Relaxed crystal structures

Y2P4O13 (C2221), relaxed in r2SCAN:
{"group": "C222_1", "cell": {"a": 7.041, "b": 17.354, "c": 8.588}, "sites": [["Y", "8c", 0.2502, 0.1465, 0.1467], ["P", "8c", 0.2138, 0.436, 0.2736], ["P", "8c", 0.2407, 0.1594, 0.5008], ["O", "4b", 0, 0.4111, 0.25], ["O", "8c", 0.0789, 0.3518, 0.9031], ["O", "8c", 0.0787, 0.1575, 0.3829], ["O", "8c", 0.2044, 0.0838, 0.6062], ["O", "8c", 0.2093, 0.1161, 0.8962], ["O", "8c", 0.2338, 0.4797, 0.7019], ["O", "8c", 0.2442, 0.2278, 0.6068]]}

Y3Bi5O12 (I-43m), relaxed in r2SCAN:
{"group": "I-43m", "cell": {"a": 10.99}, "sites": [["Y", "12d", 0.25, 0.5, 0], ["Bi", "8c", 0.2387, 0.2387, 0.2387], ["Bi", "12e", 0.2821, 0, 0], ["O", "24g", 0.1051, 0.1051, 0.3976], ["O", "24g", 0.362, 0.362, 0.154]]}

Y2Ti3O9 (Cc), relaxed in r2SCAN:
{"group": "Cc", "cell": {"a": 24.335, "b": 5.286, "c": 5.336, "beta": 102.05}, "sites": [["Y", "4a", 0, 0.2356, 0], ["Y", "4a", 0.1838, 0.2369, 0.1773], ["Ti", "4a", 0.0855, 0.2604, 0.5454], ["Ti", "4a", 0.2664, 0.2547, 0.7424], ["Ti", "4a", 0.4152, 0.2385, 0.8842], ["O", "4a", 0.0062, 0.3458, 0.4232], ["O", "4a", 0.0652, 0.0486, 0.7944], ["O", "4a", 0.0992, 0.422, 0.2095], ["O", "4a", 0.1621, 0.1719, 0.6161], ["O", "4a", 0.236, 0.492, 0.9684], ["O", "4a", 0.2514, 0.0061, 0.4688], ["O", "4a", 0.3384, 0.3115, 0.8126], ["O", "4a", 0.417, 0.051, 0.5673], ["O", "4a", 0.4416, 0.4625, 0.1671]]}

Y2Ti2O7 (P21), relaxed in PBE0:
{"group": "P2_1", "cell": {"a": 7.442, "b": 5.304, "c": 13.079, "beta": 98.31}, "sites": [["Y", "2a", 0.2847, 0.25, 0.132], ["Y", "2a", 0.7658, 0.2734, 0.0752], ["Y", "2a", 0.3544, 0.784, 0.3863], ["Y", "2a", 0.8576, 0.8614, 0.4363], ["Ti", "2a", 0.0305, 0.7711, 0.1231], ["Ti", "2a", 0.5306, 0.7707, 0.1273], ["Ti", "2a", 0.0709, 0.2883, 0.3209], ["Ti", "2a", 0.5899, 0.2988, 0.3271], ["O", "2a", 0.7784, 0.8485, 0.1157], ["O", "2a", 0.2727, 0.6568, 0.0917], ["O", "2a", 0.0578, 0.04, 0.0255], ["O", "2a", 0.456, 0.0369, 0.0278], ["O", "2a", 0.1263, 0.9574, 0.232], ["O", "2a", 0.4875, 0.9577, 0.2353], ["O", "2a", 0.0092, 0.4376, 0.1794], ["O", "2a", 0.5777, 0.4351, 0.1777], ["O", "2a", 0.1387, 0.0718, 0.4304], ["O", "2a", 0.5869, 0.0933, 0.4453], ["O", "2a", 0.0741, 0.565, 0.4071], ["O", "2a", 0.6335, 0.5977, 0.3828], ["O", "2a", 0.3264, 0.3796, 0.3045], ["O", "2a", 0.8282, 0.1784, 0.3157]]}

Y2Ti2O7 (Fd-3m), relaxed in PBE0:
{"group": "Fd-3m", "origin": 2, "cell": {"a": 10.065}, "sites": [["Y", "16d", 0.5, 0.5, 0.5], ["Ti", "16c", 0, 0, 0], ["O", "48f", 0.3292, 0.125, 0.125], ["O", "8b", 0.375, 0.375, 0.375]]}

Y2Ti3O9 (P-3c1), relaxed in r2SCAN:
{"group": "P-3c1", "cell": {"a": 5.399, "c": 13.062}, "sites": [["Y", "4d", "1/3", "2/3", 0.0776], ["Ti", "2b", 0, 0, 0], ["Ti", "4d", "1/3", "2/3", 0.3256], ["O", "6f", 0.4384, 0, 0.25], ["O", "12g", 0.0896, 0.3502, 0.9256]]}

Y2Ti3O9 (Pna21), relaxed in r2SCAN:
{"group": "Pna2_1", "cell": {"a": 5.336, "b": 5.286, "c": 23.799}, "sites": [["Y", "4a", 0.0221, 0.4856, 0], ["Y", "4a", 0.0246, 0.4868, 0.1838], ["Ti", "4a", 0.4861, 0.5104, 0.0855], ["Ti", "4a", 0.511, 0.5048, 0.2664], ["Ti", "4a", 0.987, 0.9885, 0.9152], ["O", "4a", 0.4395, 0.5959, 0.0062], ["O", "4a", 0.7545, 0.2986, 0.0652], ["O", "4a", 0.1372, 0.6719, 0.0992], ["O", "4a", 0.484, 0.4219, 0.1621], ["O", "4a", 0.766, 0.7422, 0.236], ["O", "4a", 0.252, 0.2557, 0.2514], ["O", "4a", 0.5114, 0.5614, 0.3384], ["O", "4a", 0.6684, 0.801, 0.9171], ["O", "4a", 0.2449, 0.2125, 0.9416]]}

Y2Ti3O9 (P21/m), relaxed in r2SCAN:
{"group": "P2_1/m", "cell": {"a": 7.459, "b": 7.487, "c": 12.409, "beta": 106.47}, "sites": [["Y", "2e", 0.1186, 0.25, 0.8121], ["Y", "2e", 0.309, 0.25, 0.1646], ["Y", "2e", 0.636, 0.25, 0.8026], ["Y", "2e", 0.8048, 0.25, 0.1748], ["Ti", "2a", 0, 0, 0], ["Ti", "2b", 0.5, 0, 0], ["Ti", "4f", 0.1762, 0.0052, 0.3525], ["Ti", "4f", 0.3192, 0.5012, 0.6483], ["O", "2e", 0.1548, 0.25, 0.2939], ["O", "2e", 0.3317, 0.25, 0.7077], ["O", "2e", 0.5714, 0.25, 0.9767], ["O", "2e", 0.6794, 0.25, 0.3403], ["O", "2e", 0.8475, 0.25, 0.6654], ["O", "2e", 0.9875, 0.25, 0.0509], ["O", "4f", 0.1005, 0.5096, 0.7106], ["O", "4f", 0.129, 0.5512, 0.1529], ["O", "4f", 0.215, 0.038, 0.5001], ["O", "4f", 0.2349, 0.0643, 0.9686], ["O", "4f", 0.4201, 0.5133, 0.3335], ["O", "4f", 0.4607, 0.5532, 0.844]]}
